Relaxed point defects in ScAl3N4 (Cm)

Each is one defect in a periodic cell, named by the atoms that it adds and removes. Nearby atoms may have rearranged, and its site needn't be the most stable one. Unless it was free, the lattice is the bulk crystal's, which may come from another functional.

Sn in place of one N atom (Al27N35Sc9Sn, charge -1), loosely relaxed in r2SCAN:
72
Lattice="0 -9.616 0 8.8604 0 4.8886 -8.485 -4.808 4.9066" pbc="T T T"
N -0.124 -7.924 1.202
N -0.126 -1.695 1.2
N 0.008 -4.809 1.275
N 2.646 -6.322 1.46
N 2.646 -3.292 1.461
Al 1.497 -7.735 2.119
Al 1.701 -4.807 2.069
Al 1.496 -1.881 2.119
Al -1.452 -4.809 2.432
Al -1.459 -11.241 2.47
Al -1.461 -7.992 2.468
N -1.313 -9.616 3.423
N 4.51 -4.81 3.394
N 4.741 -7.932 3.521
N -1.39 -6.39 3.482
N -1.389 -3.229 3.484
N 4.743 -1.688 3.523
N -4.558 -6.457 3.707
N -4.558 -3.154 3.706
N -4.542 -9.614 3.867
N 7.082 -9.617 3.914
N 1.104 -7.939 3.946
N 1.183 -4.808 3.924
N 1.099 -1.678 3.946
Al -5.441 -4.807 3.964
Al -5.45 -11.215 4.384
Al 0.291 -9.616 4.408
Al -5.449 -8.014 4.383
Al 6.134 -4.808 4.379
Al 6.299 -7.955 4.53
Al 0.232 -6.38 4.48
Al 0.231 -3.237 4.48
Al 6.301 -1.662 4.532
Sc 3.068 -8.054 4.716
Sc 3.066 -1.559 4.712
Sc -2.741 -9.617 4.899
Sc 3.05 -4.807 4.862
Sc -2.858 -6.335 4.969
Sc -8.254 -4.809 5.014
Sc -2.862 -3.283 4.969
N 3.119 -9.616 6.017
N 3.142 -6.476 5.985
N 3.143 -3.138 5.985
N -2.67 -11.238 6.101
N -2.669 -7.998 6.102
N -2.291 -4.809 6.156
N -0.048 -9.616 6.331
N 5.735 -4.807 6.287
N 0.027 -12.762 6.375
N 5.774 -11.195 6.366
N 5.773 -8.036 6.365
N 0.026 -6.47 6.373
Sn -5.557 -4.808 6.414
Al 4.824 -6.461 6.812
Al 4.823 -3.153 6.811
Al -0.968 -11.221 6.919
Al 4.794 -9.616 6.891
Al -0.968 -8.012 6.919
Al -0.675 -4.808 7.013
Al 1.732 -12.739 7.193
Al 1.697 -9.617 7.224
Al 1.731 -6.493 7.192
Al -4.071 -11.234 7.318
Al -4.07 -8.001 7.318
Al -3.352 -4.81 7.652
N 1.715 -4.809 8.061
N 1.817 -11.194 8.268
N 1.818 -8.038 8.268
N -1.385 -11.166 8.781
N -1.385 -8.067 8.781
Sc 0.395 -11.161 9.769
Sc 0.396 -8.073 9.767

Sn in place of one N atom (Al27N35Sc9Sn, charge +1, atomic moments summing to 1.3 μB), relaxed in r2SCAN:
72
Lattice="0 -9.616 0 8.8604 0 4.8886 -8.485 -4.808 4.9066" pbc="T T T"
N -0.06 -7.974 1.194
N 0.051 -4.807 1.249
N -0.065 -1.644 1.19
Al 1.731 -4.808 2.063
Al 1.461 -7.682 2.187
Al 1.458 -1.939 2.176
Al -1.442 -11.221 2.448
Al -1.44 -8.01 2.448
Al -1.422 -4.809 2.398
N -1.302 -9.616 3.42
N -1.336 -6.394 3.436
N 4.508 -4.808 3.39
N -1.335 -3.221 3.435
N 4.691 -7.941 3.499
N 4.684 -1.669 3.494
N -4.533 -6.452 3.748
N -4.536 -3.171 3.754
N -4.545 -9.617 3.876
N 7.002 -9.616 3.872
Al -5.438 -4.816 3.936
N 1.214 -4.806 3.913
N 1.128 -11.282 3.968
N 1.123 -7.944 3.978
Al -5.445 -11.22 4.373
Al 0.29 -9.614 4.43
Al -5.444 -8.014 4.372
Al 6.129 -4.808 4.382
Al 6.25 -7.915 4.527
Al 0.255 -6.369 4.474
Al 0.258 -3.243 4.471
Al 6.246 -1.697 4.526
Sc 3.069 -8.044 4.777
Sc 3.069 -1.574 4.78
Sc -2.737 -9.617 4.897
Sc -2.784 -6.377 4.91
Sc -8.394 -4.808 4.908
Sc 3.069 -4.809 4.877
Sc -2.783 -3.239 4.911
N 3.127 -9.617 6.046
N 3.141 -6.462 6.027
N 3.143 -3.158 6.029
N -2.665 -11.234 6.1
N -2.667 -7.999 6.099
N -2.436 -4.807 6.13
N -0.043 -9.616 6.341
N 5.746 -4.809 6.291
N -0.01 -12.781 6.356
N -5.825 -11.184 6.37
N 5.777 -11.203 6.362
N -5.824 -8.047 6.37
N 5.779 -8.031 6.361
N -0.012 -6.449 6.358
Sn -5.562 -4.803 6.431
Al 4.834 -6.452 6.832
Al 4.833 -3.168 6.836
Al -0.972 -11.211 6.918
Al 4.8 -9.616 6.906
Al -0.975 -8.02 6.916
Al -0.753 -4.807 6.943
Al 1.696 -9.618 7.239
Al 1.7 -6.484 7.194
Al 1.702 -3.137 7.196
Al -4.056 -11.224 7.315
Al -4.057 -8.008 7.314
Al -3.276 -4.804 7.745
N 1.703 -4.81 8.089
N 1.811 -11.208 8.271
N 1.81 -8.028 8.271
N -1.396 -11.171 8.783
N -1.402 -8.057 8.781
Sc 0.396 -11.172 9.759
Sc 0.391 -8.061 9.754

Sn in place of one N atom (Al27N35Sc9Sn, charge +3), loosely relaxed in r2SCAN:
72
Lattice="0 -9.616 0 8.8604 0 4.8886 -8.485 -4.808 4.9066" pbc="T T T"
Sc 0.068 -6.281 0.061
N 0.05 -7.977 1.188
N 0.004 -1.588 1.169
N 0.195 -4.557 1.302
N 2.644 -3.141 1.506
Sn 2.597 -0.712 1.703
Al 1.912 -4.906 2.081
Al 1.602 -7.894 2.198
Al -1.474 -11.096 2.372
Al -1.387 -7.972 2.413
Al -1.384 -4.763 2.368
Al 0.769 -2.766 2.379
N 4.516 -1.542 3.325
N -1.293 -9.566 3.401
N -1.27 -6.338 3.373
N 4.491 -4.793 3.35
N -1.127 -3.132 3.355
N 4.632 -7.927 3.462
N -4.474 -6.49 3.732
N 6.919 -9.6 3.822
N -4.517 -3.232 3.837
N -4.538 -9.64 3.896
N 7.116 -6.327 3.93
N 1.263 -4.734 3.901
N 1.158 -7.943 3.988
N 1.127 -1.705 3.962
Al -5.377 -4.904 4.106
Al -5.422 -11.25 4.396
Al 0.307 -9.622 4.416
Al -5.43 -8.016 4.355
Al 0.306 -6.35 4.435
Al 6.116 -4.779 4.367
Al 6.206 -7.875 4.505
Al 6.129 -1.645 4.459
Al 0.334 -3.235 4.686
Sc 3.017 -11.191 4.816
Sc 3.068 -8.025 4.827
Sc -2.681 -3.177 4.837
Sc -2.717 -9.598 4.896
Sc -2.737 -6.368 4.853
Sc 3.111 -4.787 4.899
N 3.162 -6.422 6.046
N -2.618 -11.231 6.099
N 3.119 -9.619 6.064
N -2.663 -7.969 6.069
N -2.491 -4.752 6.054
N 3.122 -3.158 6.081
N 5.735 -11.198 6.328
N -0.035 -9.605 6.346
N 5.803 -8.02 6.339
N 0.001 -6.402 6.339
N 5.777 -4.771 6.289
N -5.783 -11.289 6.367
N 0.001 -12.794 6.485
Al 4.866 -6.434 6.828
Al 4.787 -9.589 6.914
Al -0.973 -7.995 6.867
Al -0.822 -4.812 6.909
Al 4.808 -3.181 6.874
Al -0.949 -11.181 6.969
Al 1.725 -6.44 7.213
Al 1.735 -12.775 7.318
Al -4.031 -11.233 7.285
Al 1.697 -9.62 7.255
Al -4.049 -7.997 7.276
Al -3.284 -14.32 7.672
N 1.827 -8.014 8.25
N 1.766 -4.824 8.23
N 1.806 -11.196 8.336
N -1.501 -7.989 8.727
Sc 0.34 -7.958 9.608
Sc 0.343 -14.383 9.737

Sn in place of one N atom (Al27N35Sc9Sn, atomic moments summing to 0.6 μB), loosely relaxed in r2SCAN:
72
Lattice="0 -9.616 0 8.8604 0 4.8886 -8.485 -4.808 4.9066" pbc="T T T"
N -0.114 -7.943 1.195
N -0.118 -1.674 1.19
N 0.033 -4.807 1.263
N 2.649 -6.381 1.467
N 2.649 -3.233 1.467
Al 1.716 -4.808 2.07
Al 1.443 -1.885 2.149
Al 1.446 -7.736 2.159
Al -1.435 -4.809 2.42
Al -1.465 -11.232 2.461
Al -1.464 -8.001 2.462
N -1.308 -9.617 3.424
N 4.502 -4.807 3.387
N 4.721 -7.938 3.511
N -1.369 -6.394 3.463
N -1.366 -3.222 3.463
N 4.714 -1.672 3.506
N -4.551 -6.457 3.721
N -4.553 -3.166 3.728
N -4.544 -9.617 3.879
N 7.056 -9.616 3.897
Al -5.446 -4.816 3.931
N 1.196 -4.807 3.919
N 1.118 -11.281 3.956
N 1.115 -7.947 3.964
Al -5.446 -11.221 4.376
Al 0.288 -9.614 4.426
Al -5.446 -8.012 4.374
Al 6.127 -4.808 4.378
Al 6.278 -7.946 4.526
Al 0.241 -6.377 4.48
Al 0.243 -3.237 4.478
Al 6.274 -1.668 4.524
Sc 3.077 -8.051 4.746
Sc 3.075 -1.567 4.749
Sc -2.738 -9.617 4.902
Sc 3.056 -4.809 4.87
Sc -2.827 -6.341 4.951
Sc -8.317 -4.809 4.968
Sc -2.824 -3.273 4.951
N 3.119 -9.617 6.036
N 3.146 -6.47 6.002
N 3.147 -3.149 6.005
N -2.668 -11.238 6.101
N -2.669 -7.995 6.099
N -2.292 -4.807 6.138
N -0.049 -9.616 6.339
N 5.744 -4.808 6.289
N 0.025 -12.759 6.367
N 5.768 -11.197 6.363
N 5.77 -8.038 6.363
N 0.023 -6.472 6.367
Sn -5.529 -4.804 6.41
Al 4.831 -6.458 6.819
Al 4.83 -3.162 6.824
Al -0.97 -11.218 6.919
Al 4.792 -9.616 6.901
Al -0.972 -8.013 6.917
Al -0.674 -4.807 6.99
Al 1.723 -12.739 7.193
Al 1.693 -9.618 7.234
Al 1.722 -6.498 7.19
Al -4.058 -11.234 7.322
Al -4.059 -7.997 7.321
Al -3.315 -4.803 7.658
N 1.699 -4.811 8.06
N 1.815 -11.2 8.274
N 1.814 -8.036 8.274
N -1.395 -11.168 8.782
N -1.4 -8.062 8.78
Sc 0.389 -11.164 9.763
Sc 0.385 -8.069 9.757

Sn in place of one N atom (Al27N35Sc9Sn, charge +2, atomic moments summing to 1.9 μB), loosely relaxed in r2SCAN:
72
Lattice="0 -9.616 0 8.8604 0 4.8886 -8.485 -4.808 4.9066" pbc="T T T"
N -0.064 -7.973 1.181
N 0.06 -4.807 1.245
N -0.064 -1.644 1.181
Al 1.46 -7.661 2.144
Al 1.741 -4.808 2.056
Al 1.464 -1.949 2.144
Al -1.439 -11.217 2.442
Al -1.441 -8.015 2.44
Al -1.405 -4.809 2.401
N -1.29 -9.615 3.415
N -1.315 -6.405 3.427
N 4.495 -4.809 3.399
N -1.316 -3.213 3.428
N 4.643 -7.969 3.477
N 4.646 -1.651 3.479
N -4.541 -6.433 3.794
Al -5.431 -4.808 3.841
N -4.544 -3.181 3.792
N 1.174 -11.264 3.938
N -4.539 -9.615 3.881
N 6.979 -9.616 3.862
N 1.177 -7.967 3.938
N 1.221 -4.807 3.905
Al -5.45 -11.207 4.384
Al 0.305 -9.615 4.421
Al -5.449 -8.024 4.384
Al 6.116 -4.809 4.386
Al 6.219 -7.911 4.524
Al 0.28 -6.382 4.458
Al 0.279 -3.234 4.458
Al 6.222 -1.706 4.525
Sc 3.081 -8.022 4.833
Sc 3.079 -1.591 4.829
Sc -2.728 -9.618 4.898
Sc -2.753 -6.387 4.911
Sc -8.457 -4.808 4.908
Sc 3.064 -4.807 4.887
Sc -2.758 -3.234 4.911
N -2.669 -11.235 6.102
N 3.123 -9.616 6.063
N -2.67 -8.002 6.102
N 3.145 -6.434 6.076
N -2.429 -4.81 6.12
N 3.146 -3.179 6.074
N -0.006 -12.778 6.345
N -0.042 -9.616 6.334
N -0.008 -6.455 6.345
N 5.752 -4.808 6.31
N -5.819 -11.182 6.359
N 5.768 -11.204 6.364
N -5.82 -8.049 6.36
N 5.766 -8.028 6.362
Sn -5.53 -4.812 6.407
Al -0.978 -11.207 6.914
Al 4.797 -9.617 6.918
Al -0.979 -8.026 6.915
Al 4.848 -6.445 6.856
Al -0.745 -4.809 6.922
Al 4.847 -3.171 6.855
Al 1.684 -12.742 7.214
Al 1.688 -9.617 7.248
Al 1.683 -6.489 7.214
Al -4.066 -11.22 7.31
Al -4.066 -8.014 7.31
Al -3.235 -4.81 7.746
N 1.687 -4.807 8.134
N 1.805 -11.204 8.281
N 1.807 -8.028 8.28
N -1.425 -11.179 8.777
N -1.424 -8.055 8.778
Sc 0.371 -11.166 9.748
Sc 0.373 -8.066 9.746
